Relaxed structures: Mn2Pd3Au6

Films of Mn2Pd3Au6 were cut with (001) or (100) faces. Each has the bulk's composition, and bare surfaces. Indices refer to the conventional cell of the ordered crystal (C2/m). The in-plane lattice was held at the bulk's, and all atoms relaxed.

The (001) surface of Mn2Pd3Au6 (C2/m), 9.8 Å film, spin-polarized, relaxed in PBEsol (GPAW):
11
Lattice="4.9044 0.0043 0 -1.6101 3.6289 0 0 0 21.9154" pbc="T T F"
Au 1.558 0.691 6.561
Pd 2.422 3.246 7.397
Mn -0.044 2.152 8.193
Au 2.449 1.087 9.163
Au 0.015 0.007 10.011
Pd 0.803 2.528 10.958
Au 3.201 1.42 11.904
Au 0.767 0.34 12.752
Mn 1.65 2.904 13.723
Pd 4.089 1.814 14.518
Au 1.658 0.736 15.355

The (001) surface of Mn2Pd3Au6 (C2/m), 9.8 Å film, spin-polarized, relaxed in r2SCAN (VASP):
11
Lattice="4.9476 -0.0051 0 -1.6312 3.6766 0 0 0 21.9154" pbc="T T F"
Au 1.587 0.704 6.545
Pd 2.439 3.282 7.395
Mn -0.045 2.18 8.167
Au 2.481 1.101 9.167
Au 0.023 0.01 10.003
Pd 0.805 2.557 10.958
Au 3.219 1.428 11.912
Au 0.761 0.338 12.748
Mn 1.655 2.935 13.748
Pd 4.12 1.828 14.52
Au 1.655 0.734 15.37

The (100) surface of Mn2Pd3Au6 (C2/m), 8.6 Å film, spin-polarized, relaxed in PBEsol (GPAW):
22
Lattice="10.2052 0 0 0 3.97 0 0 0 21.1785" pbc="T T F"
Au 1.748 0 6.536
Mn 3.561 1.985 7.049
Au 5.48 0 7.253
Pd 7.44 1.985 7.723
Au 9.398 0 7.899
Pd 1.152 1.985 8.372
Au 3.195 0 8.916
Pd 5.111 1.985 9.276
Au 7.082 0 9.6
Mn 9.02 1.985 9.899
Au 0.748 0 10.31
Au 2.837 1.985 10.869
Mn 4.77 0 11.28
Au 6.708 1.985 11.578
Pd 8.679 0 11.902
Au 0.39 1.985 12.262
Pd 2.432 0 12.807
Au 4.392 1.985 13.28
Pd 6.35 0 13.455
Au 8.31 1.985 13.926
Mn 0.024 0 14.13
Au 1.837 1.985 14.642

The (100) surface of Mn2Pd3Au6 (C2/m), 8.6 Å film, spin-polarized, relaxed in r2SCAN (VASP):
22
Lattice="10.2652 0 0 0 4.0222 0 0 0 21.1785" pbc="T T F"
Au 1.75 0 6.525
Mn 3.581 2.011 6.996
Au 5.509 0 7.24
Pd 7.478 2.011 7.71
Au 9.44 0 7.888
Pd 1.145 2.011 8.359
Au 3.211 0 8.91
Pd 5.13 2.011 9.267
Au 7.114 0 9.596
Mn 9.073 2.011 9.896
Au 0.759 0 10.315
Au 2.847 2.011 10.864
Mn 4.798 0 11.283
Au 6.758 2.011 11.582
Pd 8.741 0 11.912
Au 0.395 2.011 12.268
Pd 2.461 0 12.819
Au 4.431 2.011 13.29
Pd 6.393 0 13.468
Au 8.362 2.011 13.938
Mn 0.025 0 14.183
Au 1.856 2.011 14.654
